Relaxed structures from a DFT study of interstitial N at the coincidence interface of NiAl(110) with O-terminated α-quartz SiO2(0001)

They can include metastable forms and reference structures, such as a clean host or a free molecule. Learned potentials proposed many of the starting structures, and made any amorphous part.

A periodic cell (Al92NNi92O96Si40), relaxed in r2SCAN with the first 54 atoms held:
321
Lattice="8.5906 0 0 0 20.2483 0 -0.2055 -1.1179 22.9978" pbc="T T T"
Al 0.323 1.729 0.011
Al 5.979 9.548 0.025
Al 0.394 13.598 -0.001
Ni 4.376 11.595 0.145
Ni 4.623 15.631 0.084
Ni 7.573 15.771 0.084
Al 6.074 5.73 0.183
Ni 1.766 19.882 0.2
Ni 4.412 19.917 0.238
Ni 7.407 20.069 0.189
Ni 7.306 3.6 0.286
Ni 2.131 4.267 0.263
Ni 1.568 7.398 0.301
Ni 7.726 11.599 0.334
Ni 4.506 3.777 0.377
Ni 7.671 7.635 0.387
Ni 3.167 9.546 0.438
Ni 1.755 11.624 0.533
O 2.204 10.683 20.132
Si 1.721 12.199 20.113
Si 6.151 -0.818 20.418
Si 1.805 7.101 20.401
Si 5.924 9.851 20.381
Si 6.051 14.707 20.443
Si 1.688 17.089 20.406
Si 5.831 4.633 20.533
Si 1.35 2.234 20.606
O 5.475 0.411 21.19
O 1.165 8.38 21.202
O 6.087 8.532 21.294
O 2.344 15.921 21.348
O 1.01 3.581 21.419
O 5.422 11.062 21.354
O 6.557 13.489 21.383
O 5.229 15.69 21.448
O 6.41 18.176 21.432
O 2.326 6.003 21.451
Al 2.36 9.73 21.535
O 0.728 17.831 21.503
O 6.87 3.853 21.569
O 1.46 12.817 21.64
O 1.416 0.973 21.668
O 4.889 5.296 21.715
Al -0.101 4.444 22.546
Al 3.287 5 22.596
Al 5.874 12.322 22.563
Al 5.809 16.915 22.613
Al 5.644 0.659 22.918
Al 0.334 8.46 22.94
Al 3.006 16.685 22.894
Al 0.069 16.781 22.876
Al 2.833 0.674 22.972
Al 2.891 12.56 22.989
Ni 1.487 14.754 22.977
Ni 4.698 13.732 1.817
Ni 4.66 17.79 1.836
Ni 7.371 17.812 1.771
Ni 7.423 13.736 1.915
Al 3.173 15.746 1.94
Ni 1.735 17.769 1.903
Ni 7.421 1.649 2.008
Al 0.36 3.652 2.037
Al 0.325 15.736 1.967
Al 6.055 15.76 1.975
Al 0.265 19.821 2.047
Ni 1.718 1.555 2.071
Ni 4.569 1.607 2.081
Ni 4.495 5.671 2.065
Ni 7.554 5.651 2.066
Al 6.006 7.647 2.081
Al 3.197 7.732 2.052
Ni 7.48 9.661 2.056
Al 6.044 11.709 2.062
Ni 1.754 13.707 2.092
Al 3.125 19.813 2.124
Al 6.002 19.863 2.064
Al 6.001 3.658 2.205
Ni 1.766 5.698 2.183
Ni 4.721 9.706 2.185
Al 3.269 11.687 2.244
Al 3.115 3.589 2.251
Al 0.372 7.694 2.265
Ni 1.687 9.718 2.303
Al 0.281 11.716 2.313
Al 0.262 17.768 3.915
Al 3.186 17.772 3.938
Al 6.024 13.744 4.032
Ni 1.746 15.749 3.954
Ni 4.614 15.769 3.98
Ni 7.45 15.751 3.998
Al 6.033 17.786 3.964
Al 0.273 1.588 4.098
Al 3.141 1.577 4.142
Al 6.035 1.59 4.118
Ni 7.491 3.618 4.121
Al 0.316 5.637 4.143
Al 6.031 5.632 4.107
Ni 4.603 7.648 4.076
Ni 7.441 7.644 4.098
Al 0.293 13.748 4.1
Al 3.21 13.745 4.067
Ni 1.682 19.812 4.073
Ni 4.6 19.803 4.07
Ni 7.453 19.805 4.073
Ni 1.68 3.6 4.178
Ni 4.59 3.606 4.173
Al 3.162 5.635 4.166
Ni 1.798 7.677 4.169
Al 0.291 9.695 4.206
Al 3.206 9.69 4.187
Al 6.063 9.682 4.152
Ni 1.772 11.715 4.225
Ni 4.654 11.706 4.209
Ni 7.42 11.739 4.21
Ni 1.715 17.798 5.862
Al 0.353 15.744 6.041
Al 3.127 15.756 6.034
Al 6.021 15.76 6.043
Ni 4.569 17.799 6.003
Ni 7.483 17.753 5.987
Ni 7.489 5.638 6.14
Al 6.027 7.636 6.117
Ni 7.469 9.678 6.147
Ni 1.758 13.709 6.132
Ni 4.598 13.746 6.12
Ni 7.452 13.748 6.14
Al 0.29 19.802 6.116
Al 3.131 19.818 6.081
Al 6.03 19.805 6.092
Ni 1.676 1.578 6.186
Ni 4.606 1.604 6.153
Ni 7.478 1.573 6.192
Al 0.299 3.617 6.22
Al 3.119 3.604 6.173
Al 6.067 3.592 6.186
Ni 4.606 5.598 6.157
Ni 1.712 5.657 6.18
Al 0.309 7.667 6.152
Al 3.195 7.653 6.155
Ni 1.746 9.697 6.217
Ni 4.618 9.673 6.195
Al 0.289 11.71 6.235
Al 3.197 11.706 6.213
Al 6.046 11.732 6.225
Al 0.366 17.749 7.947
Al 3.062 17.773 7.946
Ni 4.479 15.785 8.027
Ni 7.571 15.758 8.013
Al 6.022 17.763 7.989
Al 3.146 1.571 8.114
Ni 4.538 3.587 8.149
Al 3.152 5.631 8.144
Al 6.079 5.607 8.11
Ni 7.435 7.64 8.106
Ni 1.786 7.695 8.143
Al 6.069 9.665 8.1
Al 0.318 13.709 8.124
Ni 4.532 19.773 8.063
Ni 7.477 19.773 8.141
Al 6.044 1.51 8.176
Al 0.29 5.676 8.229
Ni 4.603 7.645 8.152
Al 0.285 9.68 8.189
Al 3.193 9.678 8.207
Ni 1.786 11.701 8.211
Ni 4.643 11.695 8.246
Al 3.215 13.709 8.172
Al 5.938 13.823 8.188
Ni 1.72 19.827 8.224
Al 0.28 1.569 8.252
Ni 1.721 3.618 8.309
Ni 7.549 3.597 8.284
Ni 1.776 15.65 8.339
Ni 7.339 11.745 8.369
Ni 6.067 15.852 9.831
Ni 4.499 17.725 9.772
Ni 7.509 17.807 9.797
Ni 7.423 13.837 9.904
Ni 4.558 1.566 10.007
Ni 1.781 5.661 10.036
Ni 4.655 5.691 9.962
Ni 0.327 7.658 10.044
Ni 4.755 9.626 9.988
Ni 7.407 9.559 10.014
Ni 1.725 13.577 10.019
Ni 1.68 17.791 9.956
Ni 1.832 1.578 10.065
Al 5.967 3.6 10.079
Ni 7.406 5.605 10.136
Ni 1.688 9.833 10.077
Ni 7.38 1.638 10.181
Al 6.073 7.633 10.229
Ni 5.915 19.691 10.167
Al 0.141 -0.402 10.34
Al 0.256 15.81 10.323
Al 3.119 7.715 10.388
Al 3.518 11.632 10.376
Al 0.026 11.778 10.381
Al 3.273 15.748 10.376
Al 3.291 19.737 10.447
Al 3.245 3.657 10.494
Al 0.395 3.591 10.609
Al 6.067 11.616 10.692
N 1.775 11.72 10.74
O 4.65 12.372 11.686
O 3.254 14.576 11.733
Al 6.025 17.505 11.653
O 7.547 11.448 11.861
O 0.207 15.316 12.035
Al 5.537 0.856 12.095
Al 0.931 8.074 12.195
Al 1.376 18.353 12.174
O 0.332 -0.438 12.314
O 3.636 4.136 12.262
O 0.643 4.209 12.306
Al 5.263 5.401 12.282
O 7.069 5.618 12.298
O 2.768 8.035 12.262
O 2.925 19.208 12.527
O 7.133 1.43 12.585
Si 4.012 13.537 12.712
O 4.633 17.181 12.685
O 7.25 17.359 12.89
O 4.96 6.861 13.136
O 0.466 9.488 13.056
O 4.492 1.731 13.171
Si 8.352 5.217 13.173
Si 8.235 16.172 13.247
Si 8.175 10.796 13.253
Si 8.294 0.659 13.363
Si 4.04 18.439 13.427
Si 4.026 3.184 13.519
Si 3.833 7.887 13.51
O 5.22 14.283 13.513
O 0.633 6.641 13.68
O 1.015 17.233 13.677
O 5.252 19.533 13.716
O 3.041 12.742 13.776
O 0.803 1.702 13.915
O 5.301 4.205 13.943
O 4.474 9.312 13.948
O 0.461 12.004 13.885
O 6.889 10.426 14.135
O 7.623 15.199 14.396
O 7.654 -0.137 14.643
O 7.801 4.625 14.598
O 2.939 3.093 14.704
O 2.981 7.272 14.744
Si 1.826 12.203 14.733
Si 6.151 14.597 14.809
O 3.313 17.954 14.796
Si 5.717 9.678 14.922
Si 6.166 -0.573 15.09
Si 1.462 6.978 15.147
Si 1.84 17.395 15.132
Si 1.732 2.11 15.168
Si 6.327 4.413 15.225
O 2.077 10.778 15.491
O 6.258 8.315 15.615
O 6.298 13.194 15.589
O 1.76 15.923 15.7
O 2.214 0.711 15.817
O 0.927 8.335 15.844
O 5.481 15.693 15.804
O 6.145 18.267 15.838
O 1.567 13.31 15.883
O 5.466 0.564 15.986
O 5.842 5.704 16.045
O 5.248 10.736 16.039
O 6.237 3.086 16.107
O 1.434 5.679 16.09
O 1.159 18.494 16.081
O 0.978 3.002 16.291
Si 1.545 9.68 16.569
Si 6.043 7.165 16.722
Si 5.719 12.142 16.674
Si 1.584 14.678 16.713
Si 5.764 16.981 16.745
Si 1.704 -0.421 16.851
Si 5.677 1.829 16.958
Si 1.249 4.393 17.071
O 4.378 12.7 17.369
O 2.815 9.248 17.461
O 0.356 10.281 17.488
O 0.188 14.812 17.521
O 4.255 2.22 17.621
O 7.38 7.082 17.637
O 4.746 7.478 17.617
O 4.402 17.242 17.587
O 0.449 0.132 17.679
O 6.889 11.926 17.746
O 2.862 14.784 17.69
O 7.052 16.77 17.701
O 2.971 -0.791 17.763
O -0.109 4.661 17.919
O 2.579 4.236 18.013
O 6.752 1.446 18.077
Si 3.862 8.543 18.457
Si 8.047 11.139 18.53
Si 3.835 13.754 18.454
Si 8.138 15.911 18.528
Si 3.866 18.402 18.595
Si 3.599 3.184 18.739
Si 7.955 5.994 18.682
Si 8.035 0.766 18.76
O 0.805 16.758 19.09
O 4.826 9.606 19.193
O 0.37 12.288 19.237
O 5.111 14.424 19.161
O 5.205 19.073 19.157
O 0.658 6.569 19.423
O 0.182 1.96 19.545
O 4.844 3.891 19.505
O 3.06 7.696 19.581
O 7.345 10.203 19.647
O 2.937 13.09 19.591
O 6.752 5.641 19.695
O 7.589 -0.397 19.778
O 2.763 2.33 19.824
O 7.419 15.314 19.832
O 2.963 17.905 19.831

A periodic cell (Al92NNi92O96Si40), relaxed in r2SCAN with the first 54 atoms held:
321
Lattice="8.5906 0 0 0 20.2483 0 -0.2055 -1.1179 22.9978" pbc="T T T"
Al 0.323 1.729 0.011
Al 5.979 9.548 0.025
Al 0.394 13.598 -0.001
Ni 4.376 11.595 0.145
Ni 4.623 15.631 0.084
Ni 7.573 15.771 0.084
Al 6.074 5.73 0.183
Ni 1.766 19.882 0.2
Ni 4.412 19.917 0.238
Ni 7.407 20.069 0.189
Ni 7.306 3.6 0.286
Ni 2.131 4.267 0.263
Ni 1.568 7.398 0.301
Ni 7.726 11.599 0.334
Ni 4.506 3.777 0.377
Ni 7.671 7.635 0.387
Ni 3.167 9.546 0.438
Ni 1.755 11.624 0.533
O 2.204 10.683 20.132
Si 1.721 12.199 20.113
Si 6.151 -0.818 20.418
Si 1.805 7.101 20.401
Si 5.924 9.851 20.381
Si 6.051 14.707 20.443
Si 1.688 17.089 20.406
Si 5.831 4.633 20.533
Si 1.35 2.234 20.606
O 5.475 0.411 21.19
O 1.165 8.38 21.202
O 6.087 8.532 21.294
O 2.344 15.921 21.348
O 1.01 3.581 21.419
O 5.422 11.062 21.354
O 6.557 13.489 21.383
O 5.229 15.69 21.448
O 6.41 18.176 21.432
O 2.326 6.003 21.451
Al 2.36 9.73 21.535
O 0.728 17.831 21.503
O 6.87 3.853 21.569
O 1.46 12.817 21.64
O 1.416 0.973 21.668
O 4.889 5.296 21.715
Al -0.101 4.444 22.546
Al 3.287 5 22.596
Al 5.874 12.322 22.563
Al 5.809 16.915 22.613
Al 5.644 0.659 22.918
Al 0.334 8.46 22.94
Al 3.006 16.685 22.894
Al 0.069 16.781 22.876
Al 2.833 0.674 22.972
Al 2.891 12.56 22.989
Ni 1.487 14.754 22.977
Ni 4.702 13.741 1.828
Ni 4.666 17.797 1.835
Ni 7.382 17.818 1.769
Ni 7.431 13.743 1.92
Al 3.178 15.752 1.944
Ni 1.741 17.772 1.899
Ni 7.425 1.659 1.994
Al 0.368 3.666 2.022
Al 0.335 15.74 1.968
Al 6.065 15.767 1.974
Al 0.277 19.827 2.035
Al 6.009 19.87 2.047
Ni 1.727 1.567 2.05
Ni 4.569 1.616 2.059
Ni 4.5 5.681 2.065
Ni 7.561 5.664 2.064
Al 3.202 7.745 2.056
Al 6.011 7.658 2.083
Ni 7.483 9.671 2.052
Al 6.051 11.719 2.071
Ni 1.761 13.711 2.099
Al 3.124 19.819 2.115
Al 3.121 3.606 2.244
Al 6.005 3.674 2.196
Ni 1.771 5.711 2.181
Ni 4.726 9.719 2.187
Al 0.378 7.715 2.264
Ni 1.699 9.737 2.316
Al 0.286 11.729 2.319
Al 3.274 11.7 2.251
Al 0.294 17.782 3.919
Al 3.181 17.786 3.94
Al 6.063 17.803 3.942
Ni 1.755 15.76 3.967
Ni 4.636 15.791 3.974
Ni 7.477 15.767 3.998
Ni 4.612 19.813 4.031
Ni 7.48 19.831 4.039
Al 0.289 1.615 4.059
Al 3.152 1.599 4.106
Al 6.044 1.614 4.082
Ni 7.505 3.639 4.095
Al 0.324 5.668 4.138
Al 6.041 5.656 4.103
Ni 4.616 7.671 4.083
Ni 7.448 7.667 4.103
Al 0.303 13.766 4.116
Al 3.234 13.763 4.078
Al 6.046 13.768 4.053
Ni 1.689 19.829 4.068
Ni 1.69 3.635 4.164
Ni 4.596 3.631 4.155
Al 3.171 5.667 4.16
Ni 1.806 7.705 4.165
Al 0.292 9.72 4.215
Al 3.224 9.717 4.201
Al 6.074 9.709 4.159
Ni 1.782 11.735 4.239
Ni 4.676 11.736 4.22
Ni 7.431 11.763 4.226
Ni 1.723 17.834 5.928
Ni 4.612 17.821 5.941
Al 3.152 15.78 6.022
Al 6.07 15.777 6.041
Ni 7.53 17.783 5.963
Al 6.069 19.843 6.026
Al 3.154 19.862 6.043
Ni 1.689 1.632 6.117
Ni 7.505 1.623 6.125
Ni 4.614 1.652 6.093
Al 6.079 3.648 6.148
Al 3.129 3.654 6.148
Ni 7.5 5.681 6.137
Al 6.039 7.682 6.128
Ni 1.779 13.736 6.137
Al 0.376 15.776 6.076
Al 0.304 19.84 6.106
Al 0.315 3.668 6.19
Ni 4.615 5.64 6.152
Ni 1.724 5.707 6.173
Al 0.319 7.713 6.154
Al 3.208 7.7 6.154
Ni 1.753 9.746 6.216
Ni 4.649 9.719 6.224
Ni 7.47 9.718 6.174
Al 3.219 11.745 6.22
Al 0.307 11.753 6.248
Ni 4.632 13.772 6.159
Ni 7.489 13.781 6.197
Al 6.067 11.771 6.252
Al 3.175 17.846 7.872
Al 6.06 17.789 7.88
Ni 4.625 -0.387 7.965
Al 3.146 1.626 8.05
Ni 4.523 15.81 7.978
Al 0.372 17.83 8.036
Al 6.061 1.599 8.069
Ni 4.551 3.661 8.107
Al 3.16 5.682 8.142
Al 6.096 5.671 8.102
Ni 1.796 7.728 8.128
Ni 7.448 7.725 8.12
Ni 7.639 15.819 8.092
Ni 7.478 19.834 8.125
Ni 1.73 -0.389 8.181
Al 0.305 1.603 8.179
Ni 7.566 3.654 8.23
Al 0.292 5.732 8.213
Ni 4.616 7.694 8.154
Al 0.298 9.735 8.201
Al 3.197 9.719 8.191
Al 6.085 9.744 8.177
Al 0.395 13.787 8.173
Al 3.232 13.752 8.194
Ni 1.728 3.663 8.29
Ni 4.646 11.733 8.271
Ni 1.8 11.769 8.266
Al 5.995 13.858 8.263
Ni 7.424 11.829 8.365
Ni 1.821 15.757 8.354
Ni 4.643 17.836 9.727
Ni 4.592 1.728 9.897
Ni 6.018 15.811 9.858
Ni 2.156 17.797 9.941
Ni 7.223 17.884 9.86
Ni 1.808 1.602 10.015
Ni 7.379 1.69 10.035
Al 5.994 3.677 10.043
Ni 1.761 5.688 10.022
Ni 4.673 5.749 9.957
Ni 4.679 9.666 10.022
Ni 7.535 13.874 9.994
Al 3.393 -0.346 10.146
Ni 7.422 5.642 10.135
Ni 0.324 7.666 10.051
Ni 7.462 9.648 10.1
Ni 1.727 9.735 10.055
Ni 1.827 13.692 10.13
Ni 5.904 -0.373 10.159
Al 6.102 7.698 10.225
Al 3.254 11.634 10.34
Al 0.321 11.785 10.342
Al 0.259 16.061 10.336
Al 0.045 -0.39 10.379
Al 3.135 7.705 10.421
Al 3.525 15.738 10.357
Al 3.246 3.731 10.471
Al 0.388 3.612 10.593
Al 6.048 11.781 10.559
N 0.446 17.946 10.803
O 4.557 12.325 11.637
O 7.622 11.282 11.692
O 3.136 14.502 11.652
Al 5.829 17.396 11.73
Al 5.518 1.142 11.965
O 0.133 15.343 11.97
Al 0.915 7.99 12.213
O 0.128 -0.243 12.349
O 0.627 4.158 12.312
O 3.601 4.159 12.262
Al 5.237 5.372 12.285
O 7.046 5.554 12.303
O 2.742 7.937 12.3
Al 0.983 18.466 12.481
O 4.367 17.093 12.632
Si 3.908 13.471 12.663
O 6.964 1.661 12.797
O 2.572 19.03 12.841
O 7.035 17.226 12.971
O 4.319 1.7 13.096
O 0.425 9.385 13.097
Si 8.323 5.146 13.186
O 4.967 6.824 13.164
Si 8.114 10.69 13.176
Si 8.093 16.072 13.242
Si 8.097 0.783 13.47
Si 3.942 3.169 13.513
O 5.068 14.246 13.498
Si 3.802 18.272 13.539
Si 3.798 7.797 13.55
O 0.602 6.569 13.699
O 2.912 12.677 13.7
O 0.366 11.916 13.834
O 0.78 17.157 13.79
O 5.015 19.325 13.857
O 5.251 4.144 13.95
O 4.384 9.235 14.01
O 6.766 10.368 13.986
O 0.658 1.726 14.073
O 7.527 15.003 14.316
O 7.472 -0.183 14.631
O 7.767 4.553 14.604
O 2.863 3.091 14.707
Si 1.727 12.127 14.69
O 2.962 7.136 14.768
Si 6.037 14.51 14.782
Si 5.691 9.598 14.892
O 3.219 17.6 14.91
Si 6.003 -0.657 15.124
Si 1.696 2.091 15.238
Si 6.289 4.349 15.222
Si 1.431 6.901 15.166
Si 1.676 17.286 15.218
O 2.025 10.719 15.45
O 6.286 8.24 15.555
O 6.154 13.104 15.552
O 2.229 0.687 15.829
O 0.928 8.276 15.85
O 1.474 13.229 15.845
O 5.456 15.642 15.784
O 1.449 15.855 15.832
O 5.349 0.518 16.009
O 5.82 5.646 16.049
O 6.118 18.232 15.96
O 6.21 3.024 16.105
O 1.373 5.623 16.13
O 5.286 10.623 16.062
O 1.086 18.511 16.062
O 0.993 2.949 16.414
Si 1.542 9.626 16.558
Si 6.05 7.119 16.694
Si 5.705 12.045 16.686
Si 1.526 14.545 16.758
Si 5.777 16.887 16.776
Si 1.727 -0.459 16.85
Si 5.651 1.772 16.962
Si 1.239 4.362 17.146
O 2.834 9.229 17.435
O 0.372 10.226 17.5
O 4.389 12.545 17.463
O 7.388 7.036 17.606
O 4.768 7.478 17.597
O 2.918 14.671 17.565
O 7.126 16.611 17.628
O 4.252 2.197 17.654
O 6.943 11.9 17.689
O 0.227 14.601 17.715
O 4.468 17.105 17.711
O 3.022 19.327 17.674
O 0.536 0.111 17.754
O 6.776 1.378 18.031
O -0.112 4.623 18.002
O 2.595 4.25 18.058
Si 3.873 8.529 18.444
Si 3.857 13.698 18.447
Si 8.063 11.107 18.521
Si 8.175 15.826 18.561
Si 3.896 18.34 18.602
Si 7.947 5.988 18.698
Si 8.057 0.748 18.766
Si 3.606 3.175 18.758
O 5.13 14.392 19.147
O 0.832 16.719 19.079
O 4.822 9.596 19.196
O 0.368 12.255 19.244
O 5.209 19.07 19.155
O 0.646 6.587 19.428
O 4.86 3.874 19.512
O 0.168 1.963 19.557
O 3.057 7.681 19.562
O 7.337 10.192 19.636
O 2.91 13.129 19.597
O 6.734 5.668 19.71
O 7.595 -0.404 19.791
O 2.767 2.32 19.838
O 2.956 17.923 19.844
O 7.415 15.357 19.889

A periodic cell (Al92NNi92O96Si40), relaxed in r2SCAN with the first 54 atoms held:
321
Lattice="8.5906 0 0 0 20.2483 0 -0.2055 -1.1179 22.9978" pbc="T T T"
Al 0.323 1.729 0.011
Al 5.979 9.548 0.025
Al 0.394 13.598 -0.001
Ni 4.376 11.595 0.145
Ni 4.623 15.631 0.084
Ni 7.573 15.771 0.084
Al 6.074 5.73 0.183
Ni 1.766 19.882 0.2
Ni 4.412 19.917 0.238
Ni 7.407 20.069 0.189
Ni 7.306 3.6 0.286
Ni 2.131 4.267 0.263
Ni 1.568 7.398 0.301
Ni 7.726 11.599 0.334
Ni 4.506 3.777 0.377
Ni 7.671 7.635 0.387
Ni 3.167 9.546 0.438
Ni 1.755 11.624 0.533
O 2.204 10.683 20.132
Si 1.721 12.199 20.113
Si 6.151 -0.818 20.418
Si 1.805 7.101 20.401
Si 5.924 9.851 20.381
Si 6.051 14.707 20.443
Si 1.688 17.089 20.406
Si 5.831 4.633 20.533
Si 1.35 2.234 20.606
O 5.475 0.411 21.19
O 1.165 8.38 21.202
O 6.087 8.532 21.294
O 2.344 15.921 21.348
O 1.01 3.581 21.419
O 5.422 11.062 21.354
O 6.557 13.489 21.383
O 5.229 15.69 21.448
O 6.41 18.176 21.432
O 2.326 6.003 21.451
Al 2.36 9.73 21.535
O 0.728 17.831 21.503
O 6.87 3.853 21.569
O 1.46 12.817 21.64
O 1.416 0.973 21.668
O 4.889 5.296 21.715
Al -0.101 4.444 22.546
Al 3.287 5 22.596
Al 5.874 12.322 22.563
Al 5.809 16.915 22.613
Al 5.644 0.659 22.918
Al 0.334 8.46 22.94
Al 3.006 16.685 22.894
Al 0.069 16.781 22.876
Al 2.833 0.674 22.972
Al 2.891 12.56 22.989
Ni 1.487 14.754 22.977
Ni 4.693 13.728 1.823
Ni 4.659 17.787 1.837
Ni 7.372 17.807 1.771
Ni 7.422 13.733 1.915
Al 3.172 15.744 1.939
Ni 1.736 17.766 1.908
Ni 7.425 1.644 2.016
Al 0.363 3.647 2.039
Al 0.324 15.733 1.968
Al 6.055 15.757 1.973
Ni 1.719 1.55 2.073
Ni 4.569 1.603 2.086
Ni 7.556 5.645 2.063
Ni 4.494 5.669 2.065
Al 6.006 7.644 2.084
Al 3.196 7.731 2.057
Ni 7.478 9.656 2.059
Al 6.044 11.704 2.065
Ni 1.754 13.703 2.094
Al 0.266 19.816 2.054
Al 3.127 19.81 2.132
Al 6.002 19.858 2.068
Al 6 3.652 2.205
Ni 1.768 5.696 2.183
Ni 4.721 9.703 2.193
Al 3.266 11.679 2.248
Al 3.116 3.584 2.255
Al 0.369 7.69 2.267
Ni 1.685 9.714 2.311
Al 0.28 11.71 2.316
Al 0.258 17.763 3.922
Al 6.024 13.741 4.037
Ni 1.748 15.745 3.95
Ni 7.446 15.745 3.998
Ni 4.617 15.763 3.973
Al 3.188 17.768 3.95
Al 6.031 17.782 3.963
Al 0.28 1.581 4.11
Al 6.036 1.585 4.128
Ni 7.492 3.607 4.115
Al 0.315 5.632 4.142
Al 6.032 5.624 4.107
Ni 4.607 7.639 4.082
Ni 7.438 7.632 4.102
Al 0.29 13.745 4.099
Al 3.21 13.737 4.07
Ni 1.683 19.798 4.088
Ni 4.607 19.798 4.089
Ni 7.45 19.804 4.085
Al 3.141 1.57 4.153
Ni 1.681 3.599 4.186
Ni 4.593 3.599 4.177
Al 3.162 5.63 4.169
Ni 1.793 7.67 4.17
Al 0.278 9.689 4.22
Al 3.208 9.682 4.198
Al 6.065 9.676 4.165
Ni 1.767 11.706 4.234
Ni 4.658 11.701 4.212
Ni 7.416 11.739 4.216
Ni 1.705 17.781 5.879
Al 0.34 15.733 6.034
Al 3.129 15.742 6.019
Ni 4.589 17.791 6.018
Ni 7.463 17.756 5.987
Ni 7.484 5.637 6.136
Al 6.032 7.637 6.133
Ni 1.749 13.695 6.137
Ni 4.602 13.731 6.129
Ni 7.452 13.745 6.146
Al 6.021 15.756 6.051
Al 0.294 19.8 6.132
Al 3.133 19.814 6.093
Al 6.035 19.792 6.125
Ni 1.679 1.577 6.212
Ni 4.614 1.592 6.169
Ni 7.481 1.564 6.207
Al 0.294 3.609 6.224
Al 3.125 3.595 6.176
Al 6.072 3.584 6.189
Ni 1.704 5.648 6.181
Ni 4.615 5.59 6.155
Al 3.192 7.644 6.153
Al 0.3 7.667 6.159
Ni 1.739 9.699 6.219
Ni 4.628 9.664 6.216
Ni 7.453 9.702 6.199
Al 0.289 11.709 6.236
Al 3.199 11.697 6.212
Al 6.037 11.725 6.235
Al 0.351 17.745 7.934
Al 3.055 17.766 7.92
Ni 7.576 15.747 8.006
Ni 4.469 15.774 8.014
Al 3.164 1.562 8.136
Ni 4.552 3.574 8.149
Al 3.155 5.61 8.138
Al 6.083 5.597 8.112
Ni 1.78 7.656 8.128
Ni 7.434 7.65 8.137
Al 6.042 17.725 8.067
Ni 4.528 19.756 8.081
Al 6.055 1.493 8.202
Al 0.276 5.661 8.23
Ni 4.598 7.625 8.15
Al 0.276 9.671 8.198
Al 3.179 9.652 8.185
Al 6.058 9.669 8.18
Al 0.318 13.69 8.163
Al 3.207 13.695 8.171
Al 5.959 13.816 8.206
Ni 7.488 19.763 8.169
Al 0.276 1.55 8.281
Ni 1.719 3.597 8.302
Ni 7.548 3.575 8.297
Ni 1.787 11.699 8.255
Ni 4.623 11.676 8.263
Ni 7.373 11.751 8.344
Ni 1.745 15.653 8.257
Ni 1.736 19.821 8.257
Ni 4.415 17.733 9.756
Ni 7.646 17.811 9.849
Ni 5.996 15.811 9.913
Ni 1.668 17.763 9.929
Ni 4.577 1.532 10.033
Ni 1.777 5.61 10.024
Ni 4.654 5.662 9.961
Ni 4.652 9.593 10.017
Ni 1.699 9.662 10.047
Ni 7.43 13.663 10.025
Ni 1.844 1.572 10.074
Al 5.966 3.569 10.091
Ni 7.387 5.565 10.147
Ni 0.325 7.59 10.064
Ni 7.446 9.54 10.105
Ni 1.777 13.596 10.081
Ni 5.924 19.661 10.146
Ni 7.385 1.612 10.244
Al 6.059 7.62 10.227
Al 3.23 11.555 10.333
Al 0.281 11.694 10.326
Al 3.288 15.741 10.293
Al 0.25 -0.417 10.384
Al 3.114 7.636 10.429
Al 0.318 15.704 10.362
Al 3.251 3.631 10.503
Al 0.397 3.561 10.626
Al 6 11.659 10.582
Al 3.267 19.72 10.608
N 7.087 15.048 11.174
O 3.083 14.443 11.544
O 4.518 12.286 11.617
Al 5.939 17.642 11.61
O 7.579 11.215 11.686
Al 5.524 0.738 12.204
Al 0.902 8.03 12.219
O 0.664 15.848 12.227
O 0.254 -0.536 12.251
O 3.632 4.135 12.263
O 0.639 4.177 12.318
Al 5.255 5.388 12.292
O 7.062 5.575 12.289
O 2.728 7.938 12.303
Al 0.485 17.834 12.301
O 3.143 19.475 12.383
O 7.161 1.376 12.524
Si 3.789 13.423 12.606
Si 7.686 15.63 12.654
O 4.619 17.261 12.697
O 7.307 17.261 12.738
O 4.989 6.879 13.115
O 0.41 9.409 13.126
O 4.537 1.761 13.192
Si 8.337 5.177 13.18
Si 8.055 10.684 13.197
Si 8.329 0.599 13.323
Si 3.998 18.564 13.379
Si 4.016 3.19 13.533
Si 3.79 7.796 13.549
O 2.76 12.573 13.544
O 4.794 14.238 13.566
O 5.368 19.572 13.646
O 0.6 6.6 13.692
O 0.857 1.64 13.854
O 0.233 11.933 13.892
O 1.093 17.852 13.887
O 5.27 4.234 13.962
O 6.691 10.344 13.965
O 7.294 14.866 14.012
O 4.32 9.232 14.071
O 7.778 4.589 14.598
O 7.696 -0.114 14.651
O 2.916 3.084 14.702
O 2.98 7.071 14.748
Si 1.641 12.182 14.667
Si 5.884 14.491 14.739
O 3.432 18.175 14.842
Si 5.648 9.598 14.921
Si 6.214 -0.586 15.076
Si 1.723 2.07 15.15
Si 6.31 4.387 15.238
Si 1.442 6.911 15.157
Si 1.937 17.571 15.169
O 1.965 10.81 15.487
O 6.063 13.113 15.544
O 6.279 8.25 15.571
O 1.909 16.007 15.574
O 1.518 13.397 15.716
O 2.223 0.702 15.837
O 0.97 8.304 15.824
O 5.478 15.68 15.758
O 6.21 18.231 15.772
O 5.479 0.511 15.996
O 6.223 3.038 16.081
O 1.356 5.638 16.121
O 5.839 5.662 16.089
O 5.27 10.624 16.096
O 0.936 2.964 16.259
O 1.37 18.427 16.419
Si 1.533 9.665 16.559
Si 1.638 14.77 16.565
Si 6.056 7.14 16.722
Si 5.669 12.062 16.703
Si 5.751 16.981 16.693
Si 1.794 -0.371 16.973
Si 5.676 1.79 16.953
Si 1.211 4.332 17.076
O 2.832 9.267 17.43
O 0.252 14.913 17.407
O 0.344 10.215 17.509
O 4.362 12.555 17.493
O 4.376 17.313 17.503
O 4.265 2.206 17.622
O 7.398 7.058 17.63
O 4.762 7.497 17.607
O 2.918 14.723 17.559
O 0.507 0.199 17.742
O 6.938 11.933 17.675
O 6.999 16.742 17.697
O 3.083 -0.587 17.915
O 2.558 4.187 17.996
O -0.128 4.61 17.954
O 6.752 1.432 18.079
Si 3.861 8.552 18.442
Si 3.822 13.734 18.447
Si 8.05 11.13 18.514
Si 8.14 15.909 18.482
Si 3.884 18.431 18.585
Si 3.6 3.164 18.734
Si 7.958 5.97 18.686
Si 8.04 0.784 18.786
O 0.775 16.75 19.118
O 4.815 9.606 19.203
O 0.372 12.271 19.227
O 5.082 14.418 19.173
O 5.258 19.005 19.162
O 0.657 6.549 19.433
O 4.833 3.893 19.508
O 0.146 1.997 19.581
O 3.044 7.698 19.555
O 7.327 10.216 19.634
O 2.883 13.154 19.598
O 6.744 5.649 19.699
O 7.597 -0.379 19.806
O 2.762 2.316 19.825
O 7.421 15.251 19.77
O 2.963 17.88 19.793
